Relaxed crystal structures

Ba2La3Si3O12F (P63/m), relaxed in r2SCAN:
{"group": "P6_3/m", "cell": {"a": 9.937, "c": 7.395}, "sites": [["Ba", "4f", "1/3", "2/3", 0.0029], ["La", "6h", 0.2566, 0.0071, 0.25], ["Si", "6h", 0.0193, 0.638, 0.25], ["O", "6h", 0.0906, 0.5211, 0.25], ["O", "6h", 0.457, 0.2882, 0.25], ["O", "12i", 0.0866, 0.7555, 0.0752], ["F", "2a", 0, 0, 0.25]]}

BaLa2PdO5 (P4/mbm), relaxed in r2SCAN:
{"group": "P4/mbm", "cell": {"a": 6.886, "c": 5.939}, "sites": [["Ba", "2a", 0, 0, 0], ["La", "4h", 0.1747, 0.6747, 0.5], ["Pd", "2d", 0, 0.5, 0], ["O", "2b", 0, 0, 0.5], ["O", "8k", 0.3581, 0.8581, 0.2448]]}

Ba2La3Ti3NbO15 (P3c1), relaxed in r2SCAN:
{"group": "P3c1", "cell": {"a": 5.628, "c": 23.19}, "sites": [["Ba", "2a", 0, 0, 0], ["Ba", "2b", "1/3", "2/3", 0.0714], ["La", "2a", 0, 0, 0.1735], ["La", "2b", "1/3", "2/3", 0.3859], ["La", "2c", "2/3", "1/3", 0.2812], ["Ti", "2a", 0, 0, 0.3307], ["Ti", "2b", "1/3", "2/3", 0.2314], ["Ti", "2c", "2/3", "1/3", 0.1293], ["Nb", "2c", "2/3", "1/3", 0.4361], ["O", "6d", 0.0062, 0.4677, 0.4715], ["O", "6d", 0.1099, 0.3337, 0.2848], ["O", "6d", 0.3329, 0.1373, 0.0954], ["O", "6d", 0.3377, 0.1116, 0.8752], ["O", "6d", 0.4497, 0.0015, 0.6922]]}
